Relaxed point defects in ScNa3Ge2Se6 (P-31c)

Each is one defect in a periodic cell, named by the atoms that it adds and removes. Nearby atoms may have rearranged, and its site needn't be the most stable one. Unless it was free, the lattice is the bulk crystal's, which may come from another functional.

One Se vacancy (Ge12Na18Sc6Se35, charge -1, atomic moments summing to 0.6 μB), relaxed in r2SCAN+rVV10:
71
Lattice="10.1903 5.8834 0 0 11.7668 0 0 0 14.8478" pbc="T T T"
Na 0.003 7.936 0.169
Na 3.407 2.01 0.272
Na 6.742 7.866 0.263
Se 5.625 5.689 1.921
Se 2.325 7.942 1.937
Se 2.367 11.629 1.938
Se 1.961 4.064 1.988
Se 9.062 8.256 2.05
Se 5.522 9.863 1.984
Se 5.747 13.749 2.026
Se 8.829 15.628 1.959
Ge 7.162 11.716 2.132
Ge 10.144 5.957 2.215
Ge 3.353 5.899 2.53
Sc 3.412 9.859 3.672
Na 3.401 13.702 3.736
Sc 6.76 15.61 3.664
Na 6.738 7.849 3.755
Na 10.189 13.808 3.78
Sc 0.046 3.737 3.955
Ge 6.882 11.727 4.602
Ge 10.15 17.609 4.676
Ge 3.37 5.883 4.925
Se 7.906 5.684 5.416
Se 1.3 9.91 5.438
Se 4.623 11.553 5.394
Se 4.662 3.995 5.513
Se 1.072 5.73 5.497
Se 4.335 7.952 5.506
Se 7.744 13.804 5.453
Se 1.009 1.937 5.564
Se 8.107 9.879 5.559
Na 6.796 7.817 7.192
Na 3.481 13.652 7.2
Na 10.148 13.779 7.199
Na 3.414 9.851 7.542
Na 6.817 15.694 7.543
Na 0.012 3.925 7.609
Se 2.443 3.812 9.355
Se 5.673 6.071 9.377
Se 2.085 7.781 9.351
Se 8.871 7.775 9.366
Se 5.836 9.698 9.37
Se 2.279 11.956 9.378
Se 9.081 11.968 9.371
Se 5.494 13.661 9.371
Se 9.216 15.596 9.381
Ge 3.389 5.898 9.944
Ge 6.803 11.776 9.946
Ge 10.188 5.906 9.961
Na 0.001 3.926 11.146
Sc 0.008 7.857 11.144
Na 3.415 9.814 11.142
Sc 3.404 13.728 11.149
Na 6.793 3.935 11.167
Sc 6.795 7.84 11.16
Ge 3.382 5.88 12.34
Ge 6.788 11.762 12.338
Ge 10.181 5.886 12.355
Se 1.305 1.88 12.932
Se 4.362 3.82 12.929
Se 1.097 6.082 12.938
Se 4.692 7.756 12.921
Se 1.007 9.713 12.913
Se 7.765 9.701 12.938
Se 4.512 11.977 12.936
Se 8.099 13.641 12.923
Se 7.904 6.081 12.962
Na 10.164 9.798 14.711
Na 3.46 9.822 14.756
Na 6.727 15.582 14.781

One interstitial Sc atom (Ge12Na18Sc7Se36, charge +3), relaxed in r2SCAN+rVV10:
73
Lattice="10.1903 5.8834 0 0 11.7668 0 0 0 14.8478" pbc="T T T"
Sc 6.775 11.772 0.004
Na 3.275 2.039 0.228
Na 6.752 7.719 0.222
Na 0.109 7.904 0.226
Se 5.539 9.989 1.821
Se 8.94 11.578 1.803
Se 5.86 13.721 1.817
Se 2.05 4.043 1.926
Se 5.672 5.644 1.928
Se 2.447 7.966 1.93
Se 9.195 7.958 1.905
Se 2.287 11.578 1.91
Se 8.872 15.769 1.921
Ge 3.396 5.89 2.511
Ge 10.186 5.89 2.482
Ge 6.785 11.764 2.839
Na 3.338 1.974 3.714
Sc 0.02 3.88 3.71
Sc 6.8 3.97 3.727
Na 6.802 7.795 3.715
Na 0.024 7.886 3.718
Sc 3.332 9.801 3.72
Ge 3.384 5.873 4.89
Ge 10.18 17.639 4.87
Ge 6.785 11.753 5.218
Se 1.095 5.699 5.444
Se 4.359 7.957 5.448
Se 0.926 2.069 5.478
Se 4.697 3.985 5.458
Se 7.917 5.669 5.485
Se 8.113 9.846 5.539
Se 1.313 9.903 5.489
Se 4.474 11.587 5.536
Se 7.766 13.856 5.539
Na 3.33 1.979 7.235
Na 6.771 7.805 7.232
Na 0.013 7.869 7.241
Na 0.028 3.907 7.618
Na 6.772 3.972 7.621
Na 3.352 9.781 7.621
Se 5.786 9.679 9.319
Se 9.076 11.946 9.322
Se 5.436 13.69 9.313
Se 2.432 3.817 9.376
Se 5.632 6.105 9.37
Se 2.045 7.748 9.369
Se 8.852 7.782 9.396
Se 2.264 11.952 9.41
Se 9.186 15.578 9.409
Ge 6.764 11.784 9.639
Ge 3.37 5.896 9.986
Ge 10.165 5.894 9.966
Sc 3.34 2.003 11.144
Na 0.021 3.905 11.147
Na 6.742 3.978 11.14
Sc 0.025 7.85 11.139
Sc 6.752 7.8 11.134
Na 3.332 9.762 11.139
Ge 6.763 11.766 12.018
Ge 10.158 5.878 12.345
Ge 3.363 5.877 12.374
Se 1.314 1.84 12.934
Se 4.354 3.81 12.95
Se 1.072 6.073 12.948
Se 7.881 6.124 12.93
Se 4.677 7.765 12.937
Se 0.914 9.684 12.929
Se 7.693 9.813 13.038
Se 8.008 13.545 13.035
Se 4.608 11.956 13.053
Na 0.098 3.841 14.633
Na 6.794 4.054 14.633
Na 3.259 9.75 14.634

One interstitial Sc atom (Ge12Na18Sc7Se36, charge +2, atomic moments summing to 0.7 μB), relaxed in r2SCAN+rVV10:
73
Lattice="10.1903 5.8834 0 0 11.7668 0 0 0 14.8478" pbc="T T T"
Sc 6.775 11.768 0.005
Na 3.273 2.016 0.204
Na 6.767 7.735 0.203
Na 0.075 7.913 0.205
Se 5.505 9.926 1.847
Se 9.015 11.589 1.832
Se 5.818 13.787 1.836
Se 2.076 4.015 1.935
Se 5.67 5.685 1.934
Se 2.404 7.95 1.936
Se 9.194 7.958 1.909
Se 2.278 11.576 1.909
Se 8.869 15.775 1.922
Ge 3.389 5.889 2.509
Ge 10.182 5.893 2.491
Ge 6.783 11.772 2.722
Na 3.35 1.963 3.712
Sc 0.006 3.9 3.697
Sc 6.787 3.956 3.707
Na 6.801 7.812 3.712
Na 0.008 7.876 3.715
Sc 3.344 9.8 3.701
Ge 3.383 5.873 4.891
Ge 10.176 17.639 4.879
Ge 6.78 11.756 5.102
Se 0.93 2.07 5.474
Se 4.695 3.988 5.466
Se 1.097 5.699 5.456
Se 7.909 5.675 5.48
Se 4.356 7.957 5.454
Se 1.308 9.897 5.484
Se 8.105 9.86 5.516
Se 4.48 11.582 5.507
Se 7.755 13.852 5.51
Na 3.339 1.969 7.234
Na 6.771 7.814 7.233
Na 0.004 7.866 7.24
Na 0.019 3.909 7.616
Na 6.776 3.956 7.618
Na 3.364 9.794 7.617
Se 5.798 9.685 9.348
Se 9.073 11.953 9.347
Se 5.444 13.676 9.34
Se 2.429 3.814 9.38
Se 5.64 6.094 9.374
Se 2.053 7.757 9.373
Se 8.853 7.781 9.391
Se 2.263 11.953 9.402
Se 9.193 15.579 9.404
Ge 6.772 11.782 9.756
Ge 3.372 5.895 9.978
Ge 10.167 5.896 9.965
Na 0.01 3.919 11.147
Na 6.751 3.96 11.144
Na 3.352 9.775 11.141
Sc 3.354 1.985 11.16
Sc 6.761 7.811 11.15
Sc 0.015 7.85 11.157
Ge 6.768 11.764 12.137
Ge 10.162 5.875 12.347
Ge 3.366 5.875 12.366
Se 1.283 1.866 12.921
Se 4.354 3.81 12.949
Se 7.882 6.085 12.925
Se 4.678 7.759 12.936
Se 0.958 9.699 12.923
Se 1.08 6.074 12.952
Se 7.731 9.747 13.019
Se 4.534 11.943 13.025
Se 8.044 13.611 13.013
Na 0.083 3.859 14.652
Na 6.778 4.039 14.653
Na 3.285 9.739 14.656

One interstitial Ge atom (Ge13Na18Sc6Se36, charge +2), relaxed in r2SCAN+rVV10:
73
Lattice="10.1903 5.8834 0 0 11.7668 0 0 0 14.8478" pbc="T T T"
Ge 0.219 11.86 0.033
Na 3.512 2.033 0.235
Na 6.731 7.867 0.231
Na 10.167 13.671 0.238
Se 9.231 7.876 1.949
Se 2.183 11.597 1.929
Se 2.08 3.995 1.96
Se 5.682 5.678 1.959
Se 2.4 7.949 1.956
Se 5.46 9.899 1.967
Se 9.068 11.533 1.956
Se 5.832 13.834 1.965
Se 8.905 15.79 2.005
Ge 3.394 5.88 2.527
Ge 6.791 11.762 2.547
Ge 10.132 5.86 2.854
Na 3.411 1.994 3.759
Sc 6.749 3.898 3.767
Na 6.747 7.835 3.752
Sc 3.413 9.752 3.758
Sc 10.184 9.828 3.756
Na 10.181 13.682 3.757
Ge 3.384 5.857 4.917
Ge 6.78 11.745 4.93
Ge 10.184 17.63 5.22
Se 4.702 4.004 5.538
Se 1.117 5.67 5.518
Se 4.334 7.935 5.521
Se 8.092 9.863 5.508
Se 4.491 11.572 5.486
Se 7.747 13.819 5.517
Se 0.97 2.082 5.582
Se 7.874 5.688 5.593
Se 1.324 9.844 5.589
Na 3.418 1.983 7.269
Na 6.746 7.854 7.258
Na 10.182 13.685 7.257
Na 0.002 3.972 7.648
Na 3.437 9.794 7.647
Na 6.772 15.665 7.658
Se 8.867 7.811 9.309
Se 2.322 11.958 9.337
Se 9.229 15.575 9.325
Se 2.418 3.809 9.434
Se 5.672 6.071 9.398
Se 2.088 7.774 9.398
Se 5.85 9.711 9.381
Se 9.064 11.985 9.395
Se 5.486 13.648 9.394
Ge 0.012 0.033 9.695
Ge 3.396 5.893 9.984
Ge 6.798 11.78 9.999
Sc 6.777 7.866 11.145
Sc 0.003 7.825 11.151
Na 3.438 9.803 11.155
Na 10.165 9.86 11.159
Sc 3.46 13.734 11.156
Na 6.783 15.68 11.155
Ge 10.132 5.871 12.06
Ge 3.393 5.88 12.366
Ge 6.797 11.762 12.389
Se 7.933 6.075 12.922
Se 4.726 7.741 12.938
Se 8.107 13.652 12.944
Se 1.246 1.802 12.992
Se 4.363 3.811 12.95
Se 1.115 6.12 12.955
Se 7.776 9.692 12.959
Se 0.969 9.792 12.953
Se 4.505 11.959 12.965
Na 0.004 4.021 14.668
Na 3.488 9.734 14.678
Na 6.761 15.665 14.684

One interstitial Ge atom (Ge13Na18Sc6Se36, charge +4), loosely relaxed in r2SCAN+rVV10:
73
Lattice="10.1903 5.8834 0 0 11.7668 0 0 0 14.8478" pbc="T T T"
Na 6.807 7.719 0.108
Na 10.176 13.754 0.187
Ge 4.45 11.816 0.777
Se 5.794 13.645 1.618
Se 5.547 9.951 1.839
Se 9.15 8.017 1.929
Se 9.218 11.588 1.935
Se 2.041 4.122 2.029
Se 5.668 5.659 1.973
Se 2.415 8.027 2.049
Se 2.347 11.72 2.023
Se 8.797 15.751 1.99
Ge 9.989 5.941 2.511
Ge 3.409 5.954 2.608
Ge 7.027 11.775 2.611
Na 3.412 2.144 3.774
Sc 0.022 3.966 3.812
Na 6.808 7.786 3.788
Na 0.023 7.855 3.776
Sc 6.812 4.11 3.902
Sc 3.379 9.786 3.853
Ge 3.395 5.92 4.993
Ge 0.117 11.783 4.958
Ge 6.773 11.804 5.002
Se 0.999 2.094 5.522
Se 8.017 5.769 5.527
Se 4.402 7.999 5.528
Se 1.322 9.882 5.545
Se 8.059 9.899 5.489
Se 4.495 11.669 5.452
Se 7.761 13.88 5.469
Se 4.732 4.057 5.575
Se 1.123 5.719 5.566
Na 3.396 1.966 7.318
Na 6.785 7.9 7.312
Na 10.12 13.693 7.302
Na 3.41 9.833 7.679
Na 10.122 9.865 7.674
Na 6.822 15.668 7.701
Se 2.365 3.858 9.305
Se 5.668 6.07 9.293
Se 2.034 7.75 9.305
Se 8.916 7.768 9.314
Se 5.771 9.7 9.412
Se 2.328 11.932 9.426
Se 5.448 13.67 9.429
Se 9.253 15.576 9.351
Se 8.949 11.955 9.459
Ge 3.393 5.917 9.874
Ge 0.022 11.771 9.913
Ge 6.671 11.771 10.025
Sc 3.272 2.108 11.045
Sc 6.832 7.803 11.062
Na 3.318 9.673 11.115
Na 10.161 9.832 11.136
Sc 10.179 13.706 11.139
Na 6.87 15.699 11.092
Ge 3.414 5.864 12.259
Ge 10.173 5.885 12.295
Ge 6.881 11.698 12.453
Se 4.49 3.817 12.778
Se 4.777 7.689 12.845
Se 1.269 1.896 12.874
Se 7.912 6.077 12.876
Se 7.802 9.622 12.945
Se 0.896 9.697 12.911
Se 1.172 6.097 12.957
Se 8.107 13.611 12.991
Se 4.518 11.793 13.235
Na 3.133 9.159 14.461
Na 6.837 4.015 14.555
Na 10.142 9.845 14.586
Na 3.096 2.675 14.829

One interstitial Ge atom (Ge13Na18Sc6Se36, charge -2), loosely relaxed in r2SCAN+rVV10:
73
Lattice="10.1903 5.8834 0 0 11.7668 0 0 0 14.8478" pbc="T T T"
Na 3.166 1.905 0.036
Na 6.874 7.793 0.13
Na 10.169 13.85 0.134
Ge 5.564 11.829 0.351
Se 2.334 11.559 1.9
Se 2.229 3.947 1.969
Se 5.729 5.839 2.003
Se 2.303 7.885 1.984
Se 9.279 7.98 1.96
Se 5.441 9.566 1.967
Se 9.458 11.717 2.023
Se 8.915 15.836 1.958
Se 5.807 14.116 2.062
Ge 7.084 11.849 2.21
Ge 3.437 5.895 2.547
Ge 0.069 11.793 2.555
Sc 3.452 9.747 3.641
Sc 0.101 3.948 3.727
Na 3.463 13.715 3.716
Sc 6.838 4.008 3.76
Na 6.899 7.838 3.772
Na 0.028 7.925 3.809
Ge 6.851 11.769 4.648
Ge 3.434 5.88 4.948
Ge 0.07 11.776 4.954
Se 8.15 9.921 5.412
Se 4.603 11.565 5.358
Se 1.039 2.088 5.524
Se 4.406 7.956 5.516
Se 1.364 9.888 5.529
Se 7.765 13.824 5.453
Se 4.747 4.017 5.555
Se 1.17 5.705 5.566
Se 7.991 5.742 5.58
Na 3.463 13.715 7.239
Na 6.773 7.91 7.266
Na 10.123 13.705 7.265
Na 3.467 9.815 7.603
Na 10.128 9.859 7.633
Na 6.787 15.638 7.648
Se 2.206 11.945 9.215
Se 2.354 3.817 9.295
Se 5.642 6.043 9.329
Se 2.046 7.724 9.293
Se 8.832 7.779 9.302
Se 9.19 15.578 9.315
Se 5.813 9.73 9.46
Se 8.946 11.977 9.493
Se 5.459 13.626 9.458
Ge 3.361 5.857 9.902
Ge 10.15 5.899 9.862
Ge 6.704 11.784 10.351
Na 3.311 9.646 10.993
Sc 3.307 1.913 11.09
Sc 6.773 7.85 11.142
Na 10.132 9.852 11.092
Na 6.751 15.66 11.123
Sc 10.12 13.731 11.153
Ge 3.36 5.82 12.305
Ge 10.152 5.886 12.263
Se 4.076 11.765 12.574
Se 1.125 1.975 12.825
Se 1.004 9.739 12.841
Se 4.343 3.754 12.906
Se 7.867 5.979 12.853
Se 1.093 6.09 12.928
Se 4.673 7.689 12.906
Se 7.847 9.558 12.863
Ge 6.693 11.731 12.868
Se 8.139 13.783 12.903
Na 3.299 9.638 14.648
Na 6.746 3.985 14.696
Na 10.179 9.875 14.691

One interstitial Ge atom (Ge13Na18Sc6Se36, charge -4), loosely relaxed in r2SCAN+rVV10:
73
Lattice="10.1903 5.8834 0 0 11.7668 0 0 0 14.8478" pbc="T T T"
Na 6.88 7.873 0.057
Na 3.533 13.804 0.097
Na 9.904 13.775 0.134
Ge 5.456 10.805 0.819
Se 3.182 11.504 1.752
Ge 0.175 0.102 1.974
Se 2.093 3.953 1.954
Se 5.599 5.624 1.966
Se 2.092 7.866 2.002
Se 9.077 8.127 2.025
Se 8.752 15.884 1.977
Se 9.195 11.799 2.076
Se 5.875 14.077 2.053
Se 5.43 8.838 2.222
Ge 6.842 11.935 2.421
Ge 3.318 5.899 2.53
Sc 3.511 9.705 3.628
Sc 10.159 9.849 3.711
Na 3.476 13.714 3.709
Sc 6.781 4.011 3.819
Na 10.053 13.873 3.817
Na 7.048 7.704 4.003
Ge 0.119 11.779 4.502
Ge 6.764 11.756 4.839
Ge 3.352 5.9 4.946
Se 1.006 2.084 5.393
Se 1.357 9.915 5.375
Se 8.115 5.647 5.529
Se 4.513 11.538 5.502
Se 4.665 4.029 5.571
Se 1.083 5.759 5.554
Se 4.376 7.894 5.631
Se 8.118 9.932 5.561
Se 7.681 13.847 5.566
Na 3.306 1.969 7.234
Na 6.806 7.776 7.296
Na 0.021 7.968 7.253
Na 0.095 3.941 7.606
Na 6.732 4.035 7.649
Na 3.323 9.756 7.606
Se 5.808 9.74 9.246
Se 5.435 13.693 9.243
Se 8.91 7.835 9.318
Se 2.239 11.933 9.305
Se 9.035 12.003 9.26
Se 9.146 15.644 9.347
Se 2.421 3.925 9.48
Se 5.58 6.134 9.516
Se 2.06 7.767 9.519
Ge 6.756 11.822 9.828
Ge 10.163 5.927 9.915
Ge 3.357 5.947 10.554
Sc 3.365 2.039 11.097
Na 6.75 3.99 11.07
Sc 6.749 7.918 11.115
Na 3.334 9.823 11.071
Na 10.187 9.839 11.085
Sc 10.139 13.707 11.145
Ge 6.706 11.796 12.225
Ge 10.158 5.925 12.322
Se 4.405 11.894 12.726
Se 4.491 3.654 12.775
Se 0.801 6.065 12.83
Se 4.802 8.041 12.773
Se 7.858 9.821 12.822
Se 7.901 13.745 12.82
Se 1.263 1.913 12.935
Se 7.871 6.112 12.891
Se 0.882 9.719 12.924
Ge 3.362 5.911 13.207
Na 3.146 9.359 14.631
Na 6.739 3.966 14.656
Na 10.109 9.948 14.762

One interstitial Ge atom (Ge13Na18Sc6Se36, charge +3, atomic moments summing to 0.7 μB), relaxed in r2SCAN+rVV10:
73
Lattice="10.1903 5.8834 0 0 11.7668 0 0 0 14.8478" pbc="T T T"
Na 6.806 7.759 0.135
Na 10.172 13.756 0.192
Ge 4.466 11.97 0.768
Se 5.537 10.012 1.842
Se 5.944 13.787 1.766
Se 2.218 11.577 1.934
Se 2.043 4.085 2.048
Se 5.669 5.674 1.968
Se 2.416 7.988 2.013
Se 9.146 8.009 1.969
Se 9.223 11.588 1.96
Se 8.79 15.758 1.992
Ge 10.015 5.924 2.548
Ge 3.408 5.932 2.602
Ge 7.029 11.805 2.634
Na 3.37 2.057 3.75
Sc 0.005 3.944 3.827
Na 6.806 7.792 3.789
Na 0.016 7.866 3.773
Sc 3.345 9.798 3.803
Sc 6.787 4.046 3.869
Ge 3.389 5.909 4.984
Ge 0.027 11.77 4.968
Ge 6.783 11.792 5.018
Se 4.491 11.646 5.444
Se 0.971 2.07 5.534
Se 4.385 7.995 5.505
Se 1.306 9.889 5.536
Se 8.064 9.892 5.533
Se 7.759 13.867 5.516
Se 4.701 4.027 5.559
Se 1.119 5.718 5.567
Se 7.942 5.726 5.574
Na 3.38 1.96 7.298
Na 6.769 7.872 7.297
Na 10.162 13.714 7.287
Na 3.406 9.832 7.649
Na 10.171 9.832 7.67
Na 6.799 15.668 7.685
Se 5.673 6.065 9.322
Se 2.064 7.749 9.316
Se 8.903 7.767 9.326
Se 9.248 15.578 9.347
Se 2.403 3.828 9.352
Se 5.791 9.698 9.386
Se 2.313 11.935 9.417
Se 9.007 11.951 9.401
Se 5.46 13.652 9.4
Ge 0.012 0.006 9.919
Ge 3.4 5.901 9.903
Ge 6.731 11.767 9.965
Sc 3.336 2.038 11.1
Sc 0.005 7.824 11.12
Sc 6.821 7.815 11.08
Na 3.343 9.705 11.113
Na 10.175 9.821 11.136
Na 6.864 15.694 11.092
Ge 3.406 5.88 12.287
Ge 10.17 5.879 12.301
Ge 6.889 11.715 12.375
Se 4.487 3.836 12.805
Se 1.275 1.887 12.878
Se 1.151 6.084 12.95
Se 7.907 6.085 12.889
Se 4.748 7.722 12.872
Se 7.798 9.643 12.93
Se 0.909 9.691 12.902
Se 8.119 13.62 12.946
Se 4.559 11.867 13.061
Na 3.162 9.334 14.513
Na 6.851 4.009 14.569
Na 10.124 9.827 14.628
Na 3.087 2.665 14.84

One interstitial Ge atom (Ge13Na18Sc6Se36, charge -1, atomic moments summing to 0.6 μB), loosely relaxed in r2SCAN+rVV10:
73
Lattice="10.1903 5.8834 0 0 11.7668 0 0 0 14.8478" pbc="T T T"
Na 3.269 1.909 0.075
Na 10.16 13.817 0.145
Na 6.831 7.793 0.162
Ge 5.725 11.748 0.425
Se 2.312 11.566 1.919
Se 2.222 3.944 1.975
Se 5.725 5.816 2.011
Se 2.305 7.886 1.991
Se 9.261 7.975 1.971
Se 5.446 9.647 1.991
Se 9.519 11.709 2.045
Se 8.895 15.819 1.969
Se 5.765 14.047 2.065
Ge 7.18 11.877 2.309
Ge 3.428 5.894 2.552
Ge 0.043 11.787 2.551
Sc 3.415 9.763 3.674
Na 3.433 13.715 3.748
Sc 0.111 3.931 3.756
Sc 6.818 3.972 3.773
Na 6.885 7.845 3.778
Na 0.035 7.932 3.833
Ge 6.854 11.763 4.719
Ge 3.427 5.884 4.95
Ge 0.046 11.777 4.949
Se 8.147 9.91 5.445
Se 4.597 11.568 5.382
Se 1.034 2.073 5.543
Se 4.401 7.965 5.507
Se 1.349 9.902 5.542
Se 7.773 13.82 5.488
Se 4.736 4.019 5.561
Se 1.166 5.707 5.572
Se 7.966 5.733 5.569
Na 6.778 7.898 7.244
Na 3.469 13.7 7.216
Na 10.15 13.722 7.25
Na 3.448 9.814 7.597
Na 10.129 9.844 7.613
Na 6.794 15.665 7.63
Se 2.201 11.946 9.227
Se 2.37 3.834 9.265
Se 5.635 6.062 9.323
Se 2.036 7.75 9.311
Se 8.835 7.774 9.321
Se 9.174 15.566 9.334
Se 5.808 9.712 9.398
Se 8.98 11.962 9.42
Se 5.476 13.634 9.374
Ge 3.356 5.882 9.9
Ge 10.143 5.886 9.876
Ge 6.732 11.771 10.156
Sc 3.318 1.958 11.024
Na 3.309 9.7 11.012
Na 6.739 3.904 11.119
Sc 6.758 7.833 11.127
Na 10.139 9.835 11.089
Sc 10.126 13.717 11.142
Ge 3.35 5.846 12.299
Ge 10.142 5.885 12.274
Ge 6.671 11.726 12.611
Se 4.188 11.835 12.592
Se 1.185 1.927 12.835
Se 4.327 3.78 12.877
Se 7.862 6.018 12.87
Se 1.077 6.078 12.915
Se 4.665 7.715 12.902
Se 7.792 9.605 12.893
Se 0.955 9.718 12.862
Se 8.057 13.706 12.919
Na 0.018 3.957 14.7
Na 6.717 3.988 14.716
Na 3.285 9.672 14.672

One interstitial Se atom (Ge12Na18Sc6Se37, charge +2), relaxed in r2SCAN+rVV10:
73
Lattice="10.1903 5.8834 0 0 11.7668 0 0 0 14.8478" pbc="T T T"
Se 5.445 12.982 0.141
Na 6.795 7.671 0.239
Na 0.109 7.909 0.197
Na 2.751 1.982 0.34
Ge 6.734 11.57 1.621
Se 9.058 11.528 1.702
Se 9.247 7.906 1.914
Se 2.013 4.111 1.984
Se 5.707 5.483 2.034
Se 2.456 7.948 2.048
Se 5.473 9.671 1.992
Se 2.262 11.511 2.028
Se 8.844 15.699 2.085
Ge 3.441 5.881 2.609
Ge 10.163 17.61 2.597
Se 6.003 13.331 3.075
Sc 10.117 9.84 3.68
Na 3.21 1.983 3.842
Na 6.804 7.765 3.751
Sc 3.367 9.795 3.846
Na 10.176 13.721 3.796
Sc 6.888 4.009 4.027
Ge 3.384 5.855 4.994
Ge 10.188 5.913 4.991
Ge 6.64 12.083 5.136
Se 7.925 10.114 5.237
Se 0.851 2.161 5.529
Se 1.077 5.692 5.485
Se 4.69 3.994 5.634
Se 4.351 7.936 5.574
Se 1.329 9.942 5.607
Se 7.937 5.798 5.675
Se 4.428 11.587 5.686
Se 7.846 13.943 5.86
Na 3.311 1.983 7.321
Na 0.159 7.846 7.295
Na 6.788 7.982 7.281
Na 10.131 9.859 7.604
Na 3.444 9.8 7.731
Na 6.787 4.029 7.771
Se 9.159 11.986 9.309
Se 9.303 15.608 9.343
Se 2.459 3.87 9.363
Se 5.737 6.129 9.387
Se 2.173 7.772 9.354
Se 8.941 7.795 9.367
Se 5.876 9.738 9.421
Se 5.522 13.688 9.372
Se 2.37 11.953 9.469
Ge 6.879 11.824 9.846
Ge 0.056 11.792 9.946
Ge 3.477 5.912 9.973
Sc 3.416 2.087 11.112
Na 0.042 3.968 11.113
Sc 0.113 7.888 11.104
Na 3.411 9.697 11.145
Sc 6.874 7.84 11.168
Na 6.855 15.715 11.163
Ge 7.1 11.762 12.208
Ge 0.03 11.762 12.327
Ge 3.439 5.894 12.361
Se 1.325 1.903 12.837
Se 1.166 6.123 12.924
Se 7.953 6.07 12.949
Se 4.766 7.761 12.946
Se 1.065 9.738 12.932
Se 4.772 11.969 12.929
Se 8.255 13.679 12.867
Se 4.385 3.823 12.977
Se 7.85 9.687 12.963
Na 0.06 3.928 14.563
Na 3.409 9.723 14.724
Na 6.857 15.684 14.657

One interstitial Se atom (Ge12Na18Sc6Se37, charge +4), loosely relaxed in r2SCAN+rVV10:
73
Lattice="10.1903 5.8834 0 0 11.7668 0 0 0 14.8478" pbc="T T T"
Na 3.31 1.929 0.247
Na 6.803 7.714 0.246
Na 0.512 9.729 0.439
Se 1.958 4.035 1.947
Se 2.346 7.942 1.919
Se 5.571 5.685 1.983
Se 5.387 9.882 1.957
Se 2.116 11.56 1.956
Se 8.851 11.701 1.952
Se 5.629 13.914 2.001
Se 9.081 8.008 2.052
Se 8.688 15.862 2.148
Ge 3.3 5.883 2.543
Ge 6.524 11.837 2.452
Ge 10.052 5.968 2.69
Sc 3.282 9.791 3.735
Na 10.139 13.839 3.746
Na 3.268 2 3.758
Sc 0.003 3.857 3.827
Na 6.687 7.819 3.777
Sc 6.621 4.002 3.86
Ge 3.282 5.907 4.938
Ge 6.809 11.771 4.99
Ge 10.111 5.882 5.062
Se 4.511 11.592 5.392
Se 0.995 5.741 5.479
Se 4.282 7.966 5.491
Se 8.041 9.876 5.505
Se 7.702 13.85 5.508
Se 0.926 2.074 5.589
Se 4.56 4.031 5.583
Se 7.835 5.683 5.63
Se 1.286 9.924 5.589
Na 6.705 7.819 7.238
Na 3.417 13.659 7.249
Na 10.148 13.721 7.228
Na 0.008 3.913 7.632
Na 3.47 9.797 7.608
Na 6.726 15.64 7.664
Se 2.167 7.691 9.283
Se 8.868 7.658 9.274
Se 2.325 11.886 9.329
Se 2.447 3.712 9.392
Se 5.649 6.018 9.407
Se 5.921 9.652 9.408
Se 9.14 11.868 9.409
Se 5.556 13.582 9.425
Se 9.214 15.509 9.354
Ge 3.373 5.791 9.916
Ge 0.037 11.716 9.859
Ge 6.877 11.726 9.987
Sc 0.126 7.827 10.951
Na 6.8 3.933 11.109
Sc 6.879 7.735 11.129
Na 10.175 9.576 11.077
Na 3.542 9.752 11.065
Sc 3.442 13.614 11.132
Ge 0.054 11.675 12.238
Ge 3.585 5.79 12.379
Ge 6.79 11.512 12.392
Se 1.158 9.608 12.674
Se 1.195 5.888 12.772
Se 1.364 1.748 12.893
Se 7.995 5.929 12.937
Se 4.799 7.683 12.926
Se 4.449 3.707 12.952
Se 7.845 9.529 12.979
Se 4.567 11.902 12.998
Se 8.221 13.39 13.171
Na 3.562 9.704 14.604
Na 0.017 3.603 14.673
Se 9.936 12.734 14.675
Na 6.745 3.939 14.778

One interstitial Se atom (Ge12Na18Sc6Se37, charge -2), loosely relaxed in r2SCAN+rVV10:
73
Lattice="10.1903 5.8834 0 0 11.7668 0 0 0 14.8478" pbc="T T T"
Na 3.336 2.008 0.102
Na 0.026 7.791 0.133
Na 6.77 7.821 0.181
Se 5.661 5.669 1.939
Se 9.077 11.584 1.949
Se 2.088 4.011 1.963
Se 2.405 7.977 1.977
Se 5.541 9.826 1.996
Se 5.779 13.795 1.971
Se 8.873 15.688 1.971
Se 9.02 8.016 2.187
Ge 0.06 11.786 2.262
Se 2.574 11.709 2.44
Ge 3.384 5.903 2.545
Ge 6.797 11.741 2.565
Sc 10.167 9.781 3.745
Na 10.185 13.708 3.72
Sc 6.813 15.671 3.708
Na 6.72 7.813 3.817
Sc 3.434 9.78 3.833
Na 3.467 2.095 3.864
Ge 0.015 11.723 4.73
Ge 3.395 5.868 4.95
Ge 6.809 11.742 4.97
Se 7.938 5.664 5.449
Se 0.961 2.027 5.47
Se 1.117 5.705 5.524
Se 1.288 9.854 5.495
Se 7.77 13.833 5.512
Se 4.729 4.015 5.556
Se 4.392 7.899 5.602
Se 8.111 9.874 5.572
Se 4.574 11.562 5.637
Na 3.372 13.693 7.229
Na 10.177 13.759 7.223
Na 6.845 7.808 7.256
Na 0.015 3.854 7.587
Na 3.364 9.803 7.627
Na 6.871 15.719 7.605
Se 2.461 3.861 9.203
Se 9.03 11.93 9.241
Se 5.538 13.662 9.248
Se 5.691 6.072 9.321
Se 2.083 7.76 9.287
Se 5.793 9.678 9.343
Se 8.871 7.732 9.389
Se 2.257 11.927 9.356
Se 9.23 15.585 9.387
Ge 3.409 5.898 9.875
Ge 6.77 11.757 9.885
Ge 0.009 11.768 10.115
Sc 3.427 2.001 11.009
Na 10.073 9.921 10.965
Sc 6.777 7.819 11.146
Na 3.37 9.8 11.123
Sc 10.186 13.672 11.069
Na 6.824 15.673 11.09
Ge 3.39 5.865 12.279
Ge 6.746 11.75 12.289
Se 1.313 2.193 12.371
Ge 0.011 11.77 12.581
Se 4.473 3.843 12.843
Se 0.977 9.525 12.752
Se 1.097 5.971 12.856
Se 7.806 6.029 12.866
Se 4.625 7.788 12.894
Se 7.746 9.696 12.89
Se 4.461 11.978 12.861
Se 8.085 13.599 12.875
Na 0.01 3.636 14.676
Na 6.816 15.64 14.681
Na 3.193 10.059 14.801
Se 0.824 12.233 14.818
